Relaxed structures from a DFT study of CH3NH adsorbed on Al/Sc-terminated Al3Sc(111)

They can include metastable forms and reference structures, such as a clean host or a free molecule. Learned potentials proposed many of the starting structures, and made any amorphous part.

A slab (Al48CH4NSc16), relaxed in rev-vdW-DF2 with the first 32 atoms held:
70
Lattice="11.5808 0 0 -5.7904 10.0292 0 0 0 25" pbc="T T F"
Sc 0 0 6
Al 2.895 0 6
Sc 5.79 0 6
Al 8.686 0 6
Al -1.448 2.507 6
Al 1.448 2.507 6
Al 4.343 2.507 6
Al 7.238 2.507 6
Sc -2.895 5.015 6
Al 0 5.015 6
Sc 2.895 5.015 6
Al 5.79 5.015 6
Al -4.343 7.522 6
Al -1.448 7.522 6
Al 1.448 7.522 6
Al 4.343 7.522 6
Al 1.448 0.836 8.364
Al 4.343 0.836 8.364
Al 7.238 0.836 8.364
Al 10.133 0.836 8.364
Sc 0 3.343 8.364
Al 2.895 3.343 8.364
Sc 5.79 3.343 8.364
Al 8.686 3.343 8.364
Al -1.448 5.85 8.364
Al 1.448 5.85 8.364
Al 4.343 5.85 8.364
Al 7.238 5.85 8.364
Sc -2.895 8.358 8.364
Al 0 8.358 8.364
Sc 2.895 8.358 8.364
Al 5.79 8.358 8.364
Sc 2.903 1.663 10.731
Sc 8.677 1.667 10.716
Al 1.454 4.162 10.723
Sc 5.761 6.689 10.686
Al -4.344 9.193 10.743
Al -1.469 9.202 10.737
Al -0.001 1.73 10.779
Al 5.799 1.725 10.765
Al -1.457 4.169 10.766
Al 4.373 4.162 10.764
Al 7.229 4.186 10.804
Al -2.904 6.737 10.834
Sc -0.024 6.688 10.769
Al 2.881 6.73 10.773
Al 1.455 9.182 10.759
Al 4.295 9.182 10.763
Sc 5.798 0.026 13.038
Sc 11.565 0.019 13.044
Al 0.122 4.843 13.029
Sc 2.921 5.01 13.052
Al 7.139 7.589 13.084
Al -1.432 2.515 13.231
Al 4.385 2.538 13.247
Al 5.795 5.003 13.223
Sc -2.846 5.08 13.221
Al 1.455 7.556 13.248
Al -2.888 9.98 13.229
Al 2.883 10.015 13.248
Al 1.483 2.474 13.282
Al 7.232 2.528 13.263
Al 4.305 7.543 13.256
Al -1.421 7.625 13.366
N -1.923 6.378 14.803
H -1.059 5.936 15.146
H -3.563 7.402 15.685
C -2.643 6.886 15.997
H -2.031 7.603 16.57
H -2.933 6.059 16.664

A slab (Al48CH4NSc16), relaxed in rev-vdW-DF2 with the first 32 atoms held:
70
Lattice="11.5808 0 0 -5.7904 10.0292 0 0 0 25" pbc="T T F"
Sc 0 0 6
Al 2.895 0 6
Sc 5.79 0 6
Al 8.686 0 6
Al -1.448 2.507 6
Al 1.448 2.507 6
Al 4.343 2.507 6
Al 7.238 2.507 6
Sc -2.895 5.015 6
Al 0 5.015 6
Sc 2.895 5.015 6
Al 5.79 5.015 6
Al -4.343 7.522 6
Al -1.448 7.522 6
Al 1.448 7.522 6
Al 4.343 7.522 6
Al 1.448 0.836 8.364
Al 4.343 0.836 8.364
Al 7.238 0.836 8.364
Al 10.133 0.836 8.364
Sc 0 3.343 8.364
Al 2.895 3.343 8.364
Sc 5.79 3.343 8.364
Al 8.686 3.343 8.364
Al -1.448 5.85 8.364
Al 1.448 5.85 8.364
Al 4.343 5.85 8.364
Al 7.238 5.85 8.364
Sc -2.895 8.358 8.364
Al 0 8.358 8.364
Sc 2.895 8.358 8.364
Al 5.79 8.358 8.364
Sc 2.907 1.695 10.689
Sc 8.681 1.683 10.716
Al -2.88 6.697 10.729
Sc -0.017 6.681 10.734
Al 2.87 6.691 10.715
Al 0.001 1.671 10.806
Al 5.797 1.723 10.762
Al -1.411 4.147 10.764
Al 1.407 4.158 10.767
Al 4.374 4.175 10.763
Al 7.219 4.176 10.757
Sc 5.798 6.703 10.762
Al -4.311 9.181 10.824
Al -1.467 9.192 10.759
Al 1.483 9.172 10.778
Al 4.328 9.203 10.78
Sc 5.805 0.02 13.045
Sc -2.88 5.004 13.034
Sc 2.876 5.014 13.042
Al 4.126 7.519 13.04
Al 2.971 0.032 13.099
Al 8.658 0.009 13.238
Al 1.437 2.524 13.215
Al -0.008 4.969 13.25
Al 5.793 5.005 13.22
Sc 5.8 9.953 13.22
Al -1.431 2.513 13.271
Al 4.365 2.544 13.258
Al 7.227 2.531 13.261
Al -4.204 7.515 13.315
Al -1.464 7.535 13.252
Al 1.405 7.537 13.28
N 6.254 8.326 14.699
H 5.64 7.601 15.085
H 0.769 0.3 15.444
C -4.945 9.26 15.772
H -3.898 9.13 16.093
H 5.965 9.156 16.637

A slab (Al48CH4NSc16), relaxed in rev-vdW-DF2 with the first 32 atoms held:
70
Lattice="11.5808 0 0 -5.7904 10.0292 0 0 0 25" pbc="T T F"
Sc 0 0 6
Al 2.895 0 6
Sc 5.79 0 6
Al 8.686 0 6
Al -1.448 2.507 6
Al 1.448 2.507 6
Al 4.343 2.507 6
Al 7.238 2.507 6
Sc -2.895 5.015 6
Al 0 5.015 6
Sc 2.895 5.015 6
Al 5.79 5.015 6
Al -4.343 7.522 6
Al -1.448 7.522 6
Al 1.448 7.522 6
Al 4.343 7.522 6
Al 1.448 0.836 8.364
Al 4.343 0.836 8.364
Al 7.238 0.836 8.364
Al 10.133 0.836 8.364
Sc 0 3.343 8.364
Al 2.895 3.343 8.364
Sc 5.79 3.343 8.364
Al 8.686 3.343 8.364
Al -1.448 5.85 8.364
Al 1.448 5.85 8.364
Al 4.343 5.85 8.364
Al 7.238 5.85 8.364
Sc -2.895 8.358 8.364
Al 0 8.358 8.364
Sc 2.895 8.358 8.364
Al 5.79 8.358 8.364
Sc 2.897 1.67 10.714
Sc 8.67 1.662 10.732
Al -1.458 4.165 10.723
Sc 5.816 6.693 10.686
Al 1.456 9.205 10.737
Al 4.337 9.192 10.748
Al -0.004 1.73 10.78
Al 5.776 1.726 10.764
Al 1.45 4.168 10.766
Al 4.342 4.19 10.799
Al 7.195 4.161 10.766
Al -2.887 6.729 10.768
Sc 0.018 6.69 10.771
Al 2.897 6.74 10.843
Al -4.302 9.188 10.758
Al -1.467 9.181 10.764
Sc 0.014 0.019 13.046
Sc 5.777 0.029 13.04
Al -0.111 4.85 13.037
Sc 8.656 5.011 13.041
Al 4.464 7.583 13.1
Al 5.772 5.003 13.22
Sc 2.839 5.077 13.226
Al -4.301 7.556 13.242
Al -2.9 10.024 13.248
Al 2.876 9.971 13.225
Al 1.434 2.505 13.253
Al 4.346 2.539 13.258
Al 7.2 2.533 13.257
Al 10.103 2.487 13.271
Al -1.463 7.558 13.251
Al 1.393 7.616 13.365
N 2.024 6.44 14.817
H 2.836 6.917 15.231
H 0.187 5.644 15.539
C 1.125 6.066 15.934
H 1.587 5.299 16.576
H 0.861 6.938 16.555

A slab (Al48CH4NSc16), relaxed in rev-vdW-DF2 with the first 32 atoms held:
70
Lattice="11.5808 0 0 -5.7904 10.0292 0 0 0 25" pbc="T T F"
Sc 0 0 6
Al 2.895 0 6
Sc 5.79 0 6
Al 8.686 0 6
Al -1.448 2.507 6
Al 1.448 2.507 6
Al 4.343 2.507 6
Al 7.238 2.507 6
Sc -2.895 5.015 6
Al 0 5.015 6
Sc 2.895 5.015 6
Al 5.79 5.015 6
Al -4.343 7.522 6
Al -1.448 7.522 6
Al 1.448 7.522 6
Al 4.343 7.522 6
Al 1.448 0.836 8.364
Al 4.343 0.836 8.364
Al 7.238 0.836 8.364
Al 10.133 0.836 8.364
Sc 0 3.343 8.364
Al 2.895 3.343 8.364
Sc 5.79 3.343 8.364
Al 8.686 3.343 8.364
Al -1.448 5.85 8.364
Al 1.448 5.85 8.364
Al 4.343 5.85 8.364
Al 7.238 5.85 8.364
Sc -2.895 8.358 8.364
Al 0 8.358 8.364
Sc 2.895 8.358 8.364
Al 5.79 8.358 8.364
Sc 2.903 1.663 10.731
Sc 8.677 1.667 10.716
Al 1.455 4.162 10.723
Sc 5.761 6.689 10.686
Al -4.343 9.194 10.743
Al -1.469 9.202 10.738
Al -0.001 1.73 10.779
Al 5.799 1.725 10.765
Al -1.457 4.169 10.765
Al 4.373 4.163 10.764
Al 7.23 4.187 10.804
Al -2.904 6.737 10.834
Sc -0.024 6.688 10.769
Al 2.881 6.73 10.773
Al 1.455 9.182 10.759
Al 4.296 9.182 10.763
Sc 5.799 0.027 13.038
Sc 11.565 0.018 13.044
Al 0.123 4.842 13.028
Sc 2.921 5.01 13.053
Al 7.14 7.59 13.085
Al -1.432 2.515 13.231
Al 4.385 2.538 13.247
Al 5.796 5.003 13.223
Sc -2.845 5.081 13.222
Al 1.456 7.556 13.248
Al -2.888 9.979 13.229
Al 2.883 10.015 13.248
Al 1.483 2.473 13.283
Al 7.233 2.529 13.264
Al 4.306 7.543 13.257
Al -1.419 7.625 13.366
N -1.919 6.379 14.804
H -1.056 5.934 15.147
H -3.538 7.438 15.684
C -2.643 6.881 15.998
H -2.973 6.048 16.637
H -2.015 7.561 16.599

A slab (Al48CH4NSc16), relaxed in rev-vdW-DF2 with the first 32 atoms held:
70
Lattice="11.5808 0 0 -5.7904 10.0292 0 0 0 25" pbc="T T F"
Sc 0 0 6
Al 2.895 0 6
Sc 5.79 0 6
Al 8.686 0 6
Al -1.448 2.507 6
Al 1.448 2.507 6
Al 4.343 2.507 6
Al 7.238 2.507 6
Sc -2.895 5.015 6
Al 0 5.015 6
Sc 2.895 5.015 6
Al 5.79 5.015 6
Al -4.343 7.522 6
Al -1.448 7.522 6
Al 1.448 7.522 6
Al 4.343 7.522 6
Al 1.448 0.836 8.364
Al 4.343 0.836 8.364
Al 7.238 0.836 8.364
Al 10.133 0.836 8.364
Sc 0 3.343 8.364
Al 2.895 3.343 8.364
Sc 5.79 3.343 8.364
Al 8.686 3.343 8.364
Al -1.448 5.85 8.364
Al 1.448 5.85 8.364
Al 4.343 5.85 8.364
Al 7.238 5.85 8.364
Sc -2.895 8.358 8.364
Al 0 8.358 8.364
Sc 2.895 8.358 8.364
Al 5.79 8.358 8.364
Sc 8.69 1.66 10.699
Al 4.333 4.165 10.719
Sc 0.012 6.688 10.7
Al -4.335 9.209 10.718
Al -0.007 1.717 10.773
Sc 2.891 1.674 10.756
Al 5.793 1.705 10.782
Al -1.447 4.178 10.777
Al 1.404 4.161 10.772
Al 7.211 4.157 10.786
Al -2.89 6.719 10.784
Al 2.893 6.714 10.761
Sc 5.795 6.683 10.758
Al -1.476 9.174 10.783
Al 1.485 9.171 10.759
Al 4.318 9.181 10.762
Sc 0.013 0.001 13.043
Sc 2.899 5.002 13.042
Sc 0.023 10.016 13.047
Sc 8.634 5.045 13.11
Al -1.435 2.522 13.248
Al 7.258 2.451 13.201
Al 5.761 4.872 13.189
Al -0.007 4.996 13.249
Al -1.389 7.531 13.206
Al 1.476 7.528 13.246
Al 4.299 7.546 13.176
Al -4.232 7.617 13.182
Al 2.904 10.002 13.246
Al 1.417 2.524 13.273
Al 4.37 2.501 13.297
Al -2.876 10.01 13.297
N 7.039 5.953 14.495
H 6.218 6.454 14.87
H -2.829 4.932 15.356
C 7.829 5.486 15.66
H 7.25 4.781 16.273
H -3.406 6.334 16.269
